Relaxed structures from a DFT study of interstitial H near the interface of amorphous HfO2 on amorphous InGaZn4O7

They can include metastable forms and reference structures, such as a clean host or a free molecule. Learned potentials proposed many of the starting structures, and made any amorphous part.

A periodic cell (Ga11HHf40In11O157Zn44, net moment 1 μB), relaxed in r2SCAN:
264
Lattice="11 0 0 0 11 0 0 0 26.5684" pbc="T T T"
O 4.394 8.601 0.128
O 10.948 7.105 0.562
O 2.957 6.45 0.659
In 1.465 2.516 0.861
O 6.766 8.964 0.937
O 9.709 9.484 0.888
Zn 7.337 7.107 1.136
Zn 0.127 10.793 1.069
O 6.174 5.547 1.313
O 1.885 9.977 1.317
Zn 5.897 1.793 1.456
O 1.274 4.476 1.482
Zn 2.87 8.36 1.453
O 5.175 10.976 1.526
In 7.986 10.502 1.617
O 10.845 1.569 2.028
Zn 4.427 5.998 1.985
Zn 3.317 0.054 2.128
Zn 10.162 7.915 2.195
O 7.788 1.443 2.318
O 2.619 1.846 2.478
Zn 5.531 9.135 2.542
O 5.378 3.257 2.571
O 8.895 4.129 2.669
Zn 6.919 4.363 2.699
Ga 9.288 2.365 2.784
O 8.415 7.26 2.792
O 4.222 7.794 2.867
Zn 1.458 5.179 3.227
O 3.442 5.413 3.608
O 0.106 6.52 3.643
O 7.038 9.959 3.594
Zn 0.974 1.843 3.722
In 3.724 3.213 3.748
O 10.26 9.185 3.902
O 3.984 10.57 3.983
In 9.04 5.713 4.124
Zn 5.777 0.253 4.378
O 1.704 3.528 4.436
O 9.951 1.884 4.519
O 2.184 8.365 4.545
Zn 8.211 8.708 4.482
O 7.086 4.888 4.615
Ga 3.599 7.035 4.614
Zn 10.142 10.947 4.722
Ga 0.401 7.966 4.764
O 5.024 2.064 5.029
O 1.269 0.302 5.085
Ga 2.738 10.035 5.16
Zn 6.368 3.367 5.468
O 8.278 7.203 5.675
O 5.054 7.392 5.687
Zn 1.053 4.697 5.914
O 10.056 4.971 5.862
Zn 9.565 3.078 6.108
Zn 6.528 6.152 6.087
O 8.89 10.377 6.095
O 2.395 6.111 6.233
O 6 10.856 6.382
Ga 1.184 1.361 6.634
O 0.104 7.948 6.574
O 7.769 2.422 6.725
Zn 5.368 8.99 6.717
Zn 4.676 1.323 6.774
Ga 7.691 0.504 6.917
O 0.462 3.006 6.925
O 5.358 4.512 6.871
O 3.285 9.492 6.878
In 9.478 6.579 7.324
O 2.852 1.135 7.399
Zn 10.204 9.573 7.364
Zn 3.71 5.301 7.456
Zn 1.999 7.689 7.53
O 0.099 0.309 7.702
O 7.651 5.523 7.962
O 6.356 8.356 8.326
In 6.612 3.646 8.39
O 5.221 2.034 8.524
Ga 2.663 10.474 8.463
O 7.708 0.278 8.737
Zn 0.643 3.899 8.709
O 10.716 5.601 8.74
O 3.49 6.925 8.815
O 9.418 8.402 8.757
O 2.608 4.161 8.865
O 1.47 9.101 8.853
Zn 3.314 2.373 9.199
Ga 0.233 0.946 9.434
Zn 4.638 8.384 9.404
Zn 5.765 0.516 9.568
In 6.733 6.464 9.573
O 4.193 10.273 9.597
O 2.038 0.803 9.835
O 10.656 2.617 9.802
In 7.72 9.346 9.783
O 5.328 4.922 10.036
In 10.95 8.955 10.309
Zn 8.261 1.369 10.412
O 7.356 3.132 10.412
In 3.274 5.55 10.409
O 10.116 10.897 10.399
Ga 10.282 5.931 10.466
O 6.043 8.006 10.826
O 8.425 6.147 10.876
O 4.018 2.143 11.089
O 0.513 7.135 11.13
O 6.901 10.996 11.081
Zn 5.548 3.38 11.31
In 3.323 0.031 11.528
O 8.926 8.893 11.512
Zn 8.391 4.291 11.624
O 10.384 4.564 11.731
Zn 10.719 2.639 11.755
O 2.22 4.679 12.028
O 1.606 9.818 11.962
O 3.72 6.883 12.143
Zn 2.066 7.969 12.199
Zn 9.418 10.644 12.249
O 9.058 1.607 12.297
Zn 2.6 2.765 12.286
Zn 8.33 7.388 12.536
Ga 5.193 7.953 12.514
O 4.706 9.736 12.573
Zn 6.39 10.78 12.911
O 0.979 1.832 12.955
Zn 0.492 5.501 13.075
O 5.136 4.051 13.161
O 6.564 7.089 13.428
O 3.692 0.92 13.543
O 8.158 4.128 13.565
Zn 3.409 5.237 13.561
Zn 1.047 10.865 13.694
O 6.519 1.631 13.784
O 1.409 7.125 13.814
Ga 8.252 2.294 13.853
Zn 6.488 5.155 13.936
O 9.574 6.669 13.882
O 10.2 9.974 13.889
O 2.886 3.278 14.275
Zn 10.766 8.137 14.354
O 7.086 9.674 14.373
Hf 4.756 2.411 14.507
Zn 4.03 10.196 14.495
O 10.893 4.268 14.655
O 4.507 8.221 14.793
O 2.161 9.71 14.922
Hf 1.11 2.7 14.958
O 9.28 1.531 15.18
Hf 9.257 5.279 15.355
Hf 8.753 10.328 15.387
H 5.922 0.473 15.534
O 3.105 5.747 15.453
Hf 2.583 7.7 15.485
O 0.971 0.861 15.594
O 7.232 5.902 15.614
Hf 6.481 7.864 15.574
O 5.04 0.646 15.929
O 5.041 3.724 16.04
O 8.474 8.341 16.104
O 8.179 3.773 16.245
O 0.649 7.938 16.198
O 7.573 0.433 16.634
O 10.252 9.995 16.639
O 1.854 3.283 16.775
Hf 1.304 10.273 16.874
O 5.365 6.55 17.05
Hf 3.378 4.617 17.136
O 9.808 6.031 17.137
O 5.901 9.082 17.107
Hf 8.758 2.091 17.221
O 2.904 8.784 17.244
Hf 6.589 4.7 17.389
Hf 10.091 8.033 17.487
Hf 5.931 0.023 17.866
O 10.265 3.513 18.049
O 1.97 0.696 18.07
Hf 4.459 7.896 18.249
O 10.151 1.025 18.31
O 7.25 2.787 18.349
O 2.972 6.219 18.328
Hf 0.917 2.293 18.515
O 4.887 4.235 18.509
O 7.677 5.747 18.73
O 0.314 9.406 18.684
O 8.748 8.658 18.934
O 7.481 0.189 19.129
O 4.729 9.847 19.059
O 5.083 1.452 19.24
O 2.318 3.791 19.197
Hf 9.564 5.098 19.192
O 0.297 6.848 19.331
Hf 9.412 10.583 19.607
O 5.658 7.404 19.867
Hf 4.184 3.217 20.111
Hf 1.841 5.658 20.098
Hf 7.672 7.713 20.349
Hf 7.227 1.979 20.38
O 8.669 3.624 20.38
Hf 1.079 8.753 20.397
O 0.651 1.977 20.516
O 2.78 7.558 20.612
O 2.394 10.302 20.612
Hf 4.345 10.959 20.636
O 10.961 4.657 20.729
O 9.015 1.12 20.857
O 8.982 6.391 20.934
O 5.9 3.414 21.112
O 10.895 10.332 21.09
O 3.336 1.666 21.227
O 3.555 4.954 21.204
O 8.382 9.502 21.316
O 6.16 0.518 21.48
Hf 10.046 2.743 21.573
Hf 4.699 7.381 21.704
Hf 1.58 0.709 21.891
O 4.706 9.44 21.958
O 10.964 7.973 22.072
O 6.714 7.992 22.195
O 1.407 5.926 22.317
Hf 10.213 5.896 22.49
O 5.747 5.877 22.638
O 7.839 2.529 22.654
Hf 6.602 10.042 22.772
O 1.712 3.21 22.948
Hf 9.907 9.862 22.893
O 10.829 1.15 22.958
Hf 6.536 4.065 22.989
O 1.613 9.713 23.063
O 10.296 3.946 23.204
Hf 2.929 4.64 23.154
O 8.277 5.489 23.448
O 3.57 7.281 23.382
Hf 1.541 7.694 23.489
O 4.617 3.467 23.633
O 8.299 10.894 23.576
O 2.349 0.969 23.833
O 8.845 8.264 23.803
Hf 7.114 7.071 24.127
O 5.738 0.577 24.246
Hf 0.535 2.447 24.515
O 10.948 6.712 24.482
O 6.08 8.885 24.534
Hf 7.75 1.501 24.684
O 10.769 9.683 24.792
Hf 4.062 1.874 24.873
Zn 9.144 4.14 24.908
O 2.443 5.663 24.853
O 7.188 3.575 24.975
O 9.541 2.095 25.115
Hf 1.846 10.408 25.09
O 5.598 6.092 25.251
O 2.131 8.374 25.314
Hf 3.909 7.135 25.49
O 2.406 2.916 25.594
O 10.988 4.099 25.74
Hf 9.846 8.095 25.675
O 3.682 0.025 25.786
O 8.183 6.995 25.932
O 0.803 0.897 26.066
Hf 5.571 10.173 26.095
O 7.31 0.369 26.327
Zn 5.917 4.389 26.287
O 5.134 2.585 26.378
Hf 1.092 5.638 26.417

A periodic cell (Ga11HHf40In11O157Zn44, charge -1), relaxed in r2SCAN:
264
Lattice="11 0 0 0 11 0 0 0 26.5684" pbc="T T T"
O 4.389 8.6 0.094
O 2.951 6.445 0.642
O 10.931 7.106 0.553
In 1.466 2.522 0.866
O 6.748 8.963 0.928
O 9.699 9.485 0.88
Zn 7.324 7.108 1.132
Zn 0.111 10.801 1.072
O 1.888 9.985 1.236
O 6.16 5.549 1.305
Zn 2.873 8.365 1.44
Zn 5.872 1.793 1.466
O 1.266 4.484 1.474
O 5.164 10.973 1.508
In 7.971 10.498 1.614
O 10.835 1.575 2.018
Zn 4.412 5.987 1.987
Zn 3.308 0.05 2.118
Zn 10.142 7.908 2.198
O 7.772 1.447 2.291
O 2.607 1.837 2.478
Zn 5.52 9.132 2.547
O 5.343 3.269 2.553
O 8.874 4.128 2.658
Zn 6.896 4.359 2.703
Ga 9.27 2.364 2.778
O 8.395 7.255 2.784
O 4.203 7.792 2.847
Zn 1.434 5.175 3.231
O 3.422 5.41 3.601
O 0.082 6.518 3.632
O 7.027 9.957 3.587
Zn 0.954 1.834 3.728
In 3.709 3.209 3.764
O 10.246 9.179 3.896
O 3.968 10.555 3.968
In 9.017 5.708 4.125
Zn 5.762 0.242 4.388
O 1.679 3.526 4.425
O 9.929 1.873 4.508
O 2.166 8.355 4.528
Zn 8.195 8.713 4.504
O 7.065 4.875 4.614
Ga 3.576 7.021 4.621
Zn 10.123 10.938 4.729
Ga 0.384 7.957 4.763
O 5.015 2.053 5.025
O 1.252 0.289 5.083
Ga 2.725 10.021 5.157
Zn 6.362 3.353 5.491
O 8.26 7.191 5.675
O 5.048 7.387 5.664
Zn 1.038 4.686 5.918
O 10.042 4.959 5.857
Zn 9.551 3.064 6.11
Zn 6.508 6.137 6.097
O 8.869 10.346 6.096
O 2.39 6.098 6.229
O 5.984 10.836 6.382
Ga 1.167 1.341 6.641
O 0.09 7.927 6.573
O 7.762 2.396 6.729
Zn 5.351 8.97 6.725
Zn 4.663 1.311 6.774
Ga 7.676 0.48 6.928
O 0.448 2.99 6.925
O 5.348 4.504 6.885
O 3.271 9.467 6.873
In 9.462 6.56 7.328
O 2.837 1.109 7.399
Zn 10.195 9.55 7.368
Zn 3.69 5.275 7.473
Zn 1.98 7.659 7.544
O 0.064 0.3 7.704
O 7.646 5.503 7.968
O 6.339 8.324 8.331
In 6.613 3.619 8.402
O 5.209 2.018 8.516
Ga 2.658 10.447 8.462
Zn 0.619 3.876 8.713
O 10.704 5.583 8.748
O 7.685 0.252 8.754
O 3.459 6.886 8.839
O 9.412 8.39 8.773
O 1.448 9.085 8.85
O 2.584 4.133 8.875
Zn 3.296 2.347 9.2
Ga 0.223 0.92 9.439
Zn 4.621 8.341 9.402
Zn 5.751 0.515 9.582
In 6.718 6.431 9.586
O 4.193 10.239 9.595
O 2.024 0.762 9.837
O 10.639 2.589 9.819
In 7.701 9.324 9.783
O 5.32 4.89 10.079
In 10.938 8.941 10.319
Zn 8.284 1.353 10.428
O 7.355 3.097 10.438
In 3.258 5.49 10.438
O 10.093 10.897 10.428
Ga 10.273 5.911 10.477
O 6.026 7.985 10.841
O 8.418 6.127 10.893
O 6.885 0.028 11.12
O 4.014 2.103 11.061
O 0.504 7.114 11.14
Zn 5.532 3.336 11.334
O 8.893 8.888 11.535
In 3.341 10.975 11.517
Zn 8.39 4.264 11.625
O 10.389 4.539 11.74
Zn 10.752 2.614 11.764
O 1.599 9.785 11.961
O 2.244 4.585 12.1
O 3.694 6.814 12.178
Zn 2.058 7.931 12.196
Zn 9.4 10.626 12.278
O 9.067 1.595 12.377
Zn 2.67 2.662 12.38
Zn 8.293 7.365 12.539
Ga 5.16 7.888 12.517
O 4.684 9.672 12.612
Zn 6.414 10.599 12.889
O 0.978 1.796 13
Zn 0.55 5.436 13.071
O 5.151 3.889 13.233
O 6.523 7.02 13.437
O 3.797 0.921 13.469
O 8.158 4.126 13.574
Zn 3.441 5.124 13.612
Zn 1.067 10.821 13.69
O 1.389 7.101 13.821
O 9.52 6.676 13.906
O 10.204 9.956 13.927
Ga 8.433 2.349 13.963
Zn 6.446 5.082 13.968
O 6.685 1.55 14.185
O 7.155 9.591 14.336
O 2.85 3.179 14.409
Zn 10.754 8.093 14.353
O 10.875 4.268 14.638
Zn 4.077 10.244 14.597
Hf 4.674 2.3 14.717
O 4.516 8.214 14.827
O 2.194 9.692 14.901
Hf 1.013 2.641 15.009
H 6.863 1.068 15.065
O 9.487 1.622 15.288
Hf 9.238 5.263 15.346
Hf 8.795 10.258 15.42
O 3.098 5.733 15.462
Hf 2.586 7.697 15.458
O 1.034 0.796 15.615
O 7.221 5.883 15.622
Hf 6.487 7.843 15.554
O 4.756 0.725 16.057
O 5.027 3.778 16.103
O 8.486 8.331 16.131
O 8.161 3.74 16.249
O 0.647 7.953 16.2
O 7.493 0.54 16.407
O 10.246 9.992 16.718
O 1.778 3.293 16.809
Hf 1.329 10.255 16.904
O 9.788 6.004 17.123
O 5.388 6.604 17.051
O 5.913 9.133 17.052
Hf 3.334 4.625 17.163
O 2.903 8.791 17.227
Hf 8.729 2.076 17.314
Hf 6.582 4.743 17.405
Hf 10.133 7.984 17.534
Hf 5.84 0.1 17.674
O 1.966 0.684 18.119
O 10.224 3.5 18.108
Hf 4.475 7.952 18.213
O 10.204 1.024 18.312
O 2.949 6.253 18.328
O 7.245 2.947 18.387
Hf 0.914 2.289 18.531
O 4.87 4.316 18.535
O 0.363 9.354 18.711
O 7.678 5.854 18.762
O 7.583 0.409 18.881
O 8.742 8.688 18.921
O 4.729 9.919 18.981
O 5.105 1.515 19.218
O 2.314 3.819 19.199
Hf 9.564 5.122 19.202
O 0.207 6.765 19.25
Hf 9.385 10.607 19.587
O 5.619 7.442 19.851
Hf 4.188 3.255 20.107
Hf 1.812 5.679 20.093
Hf 7.217 2.035 20.348
Hf 7.658 7.691 20.298
O 8.645 3.671 20.434
O 0.651 2.009 20.537
Hf 1.108 8.835 20.456
Hf 4.371 0.002 20.583
O 2.737 7.57 20.64
O 2.411 10.351 20.631
O 10.95 4.668 20.748
O 8.992 1.149 20.833
O 8.977 6.417 20.956
O 5.889 3.441 21.126
O 10.883 10.382 21.086
O 3.358 1.694 21.224
O 3.531 4.976 21.21
O 8.356 9.536 21.277
O 6.204 0.51 21.396
Hf 10.032 2.757 21.582
Hf 4.69 7.396 21.697
Hf 1.593 0.763 21.909
O 4.72 9.464 21.904
O 10.961 7.987 22.06
O 6.717 7.994 22.162
O 1.39 5.926 22.324
Hf 10.195 5.907 22.504
O 5.741 5.894 22.625
O 7.818 2.535 22.67
Hf 6.621 10.042 22.716
O 1.693 3.178 22.929
Hf 9.913 9.878 22.888
O 10.819 1.158 22.967
Hf 6.529 4.081 23.002
Hf 2.897 4.623 23.145
O 1.598 9.715 23.051
O 10.283 3.953 23.216
O 3.57 7.319 23.382
O 8.261 5.491 23.456
Hf 1.536 7.696 23.485
O 4.601 3.486 23.634
O 8.298 10.901 23.556
O 2.347 0.964 23.846
O 8.846 8.27 23.78
Hf 7.107 7.09 24.109
O 5.732 0.605 24.209
Hf 0.514 2.446 24.529
O 10.934 6.721 24.475
O 6.091 8.907 24.497
Hf 7.735 1.501 24.67
O 2.426 5.669 24.83
O 10.759 9.697 24.788
Hf 4.062 1.878 24.865
Zn 9.129 4.141 24.92
O 7.178 3.579 24.987
O 9.526 2.097 25.122
Hf 1.843 10.405 25.111
O 5.597 6.095 25.233
O 2.109 8.367 25.314
Hf 3.901 7.124 25.479
O 2.394 2.926 25.585
O 10.974 4.108 25.74
Hf 9.836 8.107 25.671
O 3.689 0.027 25.771
O 8.168 7.019 25.918
O 0.795 0.905 26.063
Hf 5.571 10.17 26.077
O 7.307 0.35 26.303
Zn 5.909 4.389 26.294
O 5.123 2.582 26.374
Hf 1.083 5.646 26.413

A periodic cell (Ga11HHf40In11O157Zn44, charge -1), relaxed in r2SCAN:
264
Lattice="11 0 0 0 11 0 0 0 26.5684" pbc="T T T"
O 4.384 8.596 0.105
O 10.933 7.098 0.556
O 2.947 6.439 0.65
In 1.454 2.517 0.864
O 6.746 8.962 0.939
O 9.696 9.478 0.883
Zn 7.323 7.106 1.139
Zn 0.105 10.796 1.073
O 1.883 9.981 1.233
O 6.16 5.546 1.303
Zn 2.868 8.361 1.448
Zn 5.879 1.791 1.466
O 1.257 4.477 1.475
O 5.162 10.974 1.512
In 7.975 10.493 1.626
O 10.829 1.569 2.02
Zn 4.416 5.986 1.988
Zn 3.303 0.05 2.113
Zn 10.146 7.907 2.198
O 7.77 1.444 2.304
O 2.605 1.837 2.473
O 5.347 3.268 2.55
Zn 5.516 9.133 2.56
O 8.877 4.13 2.655
Zn 6.899 4.359 2.698
Ga 9.269 2.366 2.782
O 8.398 7.259 2.784
O 4.203 7.79 2.849
Zn 1.437 5.179 3.226
O 3.423 5.409 3.598
O 0.088 6.526 3.628
O 7.024 9.961 3.593
Zn 0.955 1.841 3.723
In 3.708 3.211 3.756
O 10.25 9.188 3.889
O 3.973 10.558 3.962
In 9.02 5.713 4.121
Zn 5.762 0.258 4.381
O 1.681 3.53 4.421
O 9.934 1.883 4.51
O 2.17 8.366 4.521
Zn 8.203 8.726 4.508
O 7.067 4.887 4.605
Ga 3.575 7.022 4.62
Zn 10.135 10.947 4.723
Ga 0.389 7.967 4.757
O 5.014 2.062 5.022
O 1.258 0.298 5.077
Ga 2.729 10.031 5.152
Zn 6.363 3.364 5.476
O 8.268 7.2 5.669
O 5.05 7.395 5.657
Zn 1.044 4.698 5.91
O 10.049 4.972 5.852
Zn 9.557 3.077 6.109
Zn 6.515 6.15 6.087
O 8.873 10.355 6.082
O 2.396 6.113 6.212
O 5.986 10.853 6.377
Ga 1.175 1.358 6.63
O 0.1 7.946 6.567
O 7.763 2.412 6.715
Zn 5.356 8.983 6.706
Zn 4.67 1.329 6.776
Ga 7.682 0.495 6.908
O 0.455 3.007 6.919
O 5.351 4.511 6.872
O 3.271 9.48 6.869
In 9.472 6.576 7.32
O 2.843 1.125 7.391
Zn 10.2 9.57 7.36
Zn 3.697 5.291 7.455
Zn 1.99 7.69 7.525
O 0.074 0.317 7.694
O 7.653 5.515 7.95
O 6.348 8.345 8.309
In 6.617 3.634 8.386
O 5.207 2.031 8.53
Ga 2.659 10.471 8.459
O 7.699 0.272 8.73
Zn 0.633 3.897 8.705
O 10.717 5.605 8.742
O 3.47 6.922 8.804
O 9.414 8.401 8.755
O 2.597 4.157 8.863
O 1.456 9.106 8.85
Zn 3.305 2.372 9.202
Ga 0.224 0.947 9.428
Zn 4.63 8.377 9.379
Zn 5.761 0.506 9.561
In 6.724 6.452 9.56
O 4.185 10.267 9.598
O 2.03 0.804 9.831
O 10.644 2.617 9.804
In 7.71 9.339 9.773
O 5.313 4.924 10.048
In 10.938 8.953 10.305
Zn 8.255 1.37 10.404
O 7.347 3.13 10.425
In 3.259 5.551 10.406
O 10.11 10.902 10.403
Ga 10.275 5.928 10.467
O 6.039 8.008 10.809
O 8.416 6.147 10.879
O 4 2.145 11.105
O 0.501 7.135 11.144
O 6.899 10.998 11.085
Zn 5.535 3.38 11.308
In 3.322 0.033 11.527
O 8.917 8.893 11.514
Zn 8.381 4.291 11.626
O 10.373 4.565 11.741
Zn 10.707 2.636 11.753
O 2.204 4.691 12.045
O 1.606 9.825 11.978
O 3.714 6.882 12.16
Zn 2.061 7.971 12.193
Zn 9.398 10.645 12.244
O 9.051 1.608 12.307
Zn 2.58 2.777 12.284
Zn 8.32 7.385 12.528
Ga 5.193 7.954 12.481
O 4.701 9.733 12.583
Zn 6.384 10.783 12.911
O 0.967 1.839 12.969
Zn 0.498 5.505 13.068
O 5.131 4.052 13.174
O 6.547 7.103 13.432
O 3.692 0.916 13.566
O 8.156 4.136 13.58
Zn 3.413 5.244 13.563
Zn 1.038 10.87 13.692
O 6.513 1.63 13.801
O 1.397 7.139 13.82
Ga 8.243 2.299 13.853
Zn 6.483 5.166 13.93
O 9.555 6.68 13.892
O 10.187 9.985 13.895
O 2.88 3.282 14.282
Zn 10.754 8.147 14.343
O 7.067 9.682 14.39
Hf 4.748 2.414 14.512
Zn 4.019 10.192 14.496
O 10.89 4.279 14.667
O 4.489 8.236 14.838
O 2.146 9.723 14.938
Hf 1.102 2.706 14.961
O 9.266 1.542 15.191
Hf 9.247 5.283 15.351
Hf 8.741 10.338 15.387
H 5.91 0.491 15.545
O 3.093 5.753 15.462
Hf 2.566 7.706 15.489
O 0.952 0.873 15.611
O 7.22 5.911 15.617
Hf 6.468 7.872 15.573
O 5.035 0.664 15.955
O 5.033 3.73 16.053
O 8.461 8.35 16.109
O 0.631 7.95 16.203
O 8.169 3.785 16.262
O 7.568 0.437 16.645
O 10.234 10.005 16.646
O 1.851 3.286 16.783
Hf 1.287 10.277 16.877
Hf 3.373 4.619 17.137
O 9.793 6.036 17.14
O 5.356 6.548 17.06
O 5.897 9.082 17.121
Hf 8.749 2.097 17.227
O 2.88 8.782 17.261
Hf 6.58 4.711 17.393
Hf 10.07 8.04 17.482
Hf 5.923 0.025 17.872
O 1.962 0.692 18.08
O 10.261 3.517 18.054
Hf 4.447 7.901 18.249
O 10.142 1.031 18.318
O 2.964 6.217 18.338
O 7.242 2.79 18.359
Hf 0.912 2.292 18.516
O 4.881 4.24 18.52
O 7.668 5.76 18.744
O 0.292 9.408 18.69
O 8.732 8.659 18.936
O 7.472 0.191 19.138
O 4.715 9.849 19.062
O 5.071 1.452 19.245
O 2.312 3.785 19.205
Hf 9.56 5.102 19.193
O 0.29 6.845 19.338
Hf 9.403 10.582 19.611
O 5.643 7.404 19.867
Hf 4.177 3.214 20.113
Hf 1.834 5.654 20.101
Hf 7.661 7.702 20.342
Hf 7.222 1.982 20.387
O 8.664 3.628 20.384
Hf 1.069 8.751 20.396
O 0.649 1.972 20.518
O 2.767 7.556 20.623
O 2.386 10.298 20.623
Hf 4.337 10.957 20.642
O 10.957 4.653 20.726
O 9.011 1.122 20.859
O 8.978 6.392 20.938
O 5.891 3.415 21.115
O 10.888 10.33 21.093
O 3.331 1.663 21.239
O 3.545 4.95 21.21
O 8.373 9.501 21.317
O 6.154 0.517 21.481
Hf 10.047 2.744 21.57
Hf 4.69 7.378 21.704
Hf 1.573 0.706 21.902
O 4.702 9.437 21.959
O 10.96 7.971 22.069
O 6.708 7.987 22.189
O 1.398 5.918 22.319
Hf 10.203 5.897 22.498
O 5.742 5.874 22.63
O 7.825 2.528 22.652
Hf 6.606 10.036 22.764
O 1.695 3.192 22.939
Hf 9.905 9.858 22.898
O 10.817 1.147 22.957
Hf 6.526 4.063 22.994
O 1.601 9.71 23.078
O 10.286 3.946 23.2
Hf 2.91 4.623 23.154
O 8.267 5.485 23.45
O 3.566 7.284 23.385
Hf 1.537 7.691 23.487
O 4.606 3.463 23.63
O 8.296 10.893 23.572
O 2.329 0.961 23.848
O 8.843 8.257 23.796
Hf 7.106 7.07 24.125
O 5.735 0.577 24.24
Hf 0.525 2.434 24.519
O 10.936 6.709 24.474
O 6.091 8.888 24.526
Hf 7.738 1.494 24.686
O 2.43 5.653 24.844
O 10.755 9.685 24.799
Hf 4.054 1.867 24.871
Zn 9.136 4.133 24.907
O 7.181 3.571 24.977
O 9.53 2.092 25.111
Hf 1.839 10.396 25.122
O 5.591 6.082 25.238
O 2.11 8.353 25.317
Hf 3.898 7.119 25.489
O 2.4 2.914 25.591
O 10.98 4.096 25.731
Hf 9.835 8.095 25.678
O 3.683 0.02 25.777
O 8.168 7 25.929
O 0.788 0.9 26.065
Hf 5.569 10.167 26.095
O 7.315 0.351 26.319
Zn 5.91 4.38 26.293
O 5.131 2.573 26.369
Hf 1.081 5.637 26.414
